Relaxed crystal structures

Cu5FeO8 (F-43m), relaxed in HSEsol:
{"group": "F-43m", "cell": {"a": 8.167}, "sites": [["Cu", "4a", 0, 0, 0], ["Cu", "16e", 0.6263, 0.6263, 0.6263], ["Fe", "4c", 0.25, 0.25, 0.25], ["O", "16e", 0.3822, 0.3822, 0.3822], ["O", "16e", 0.8631, 0.8631, 0.8631]]}
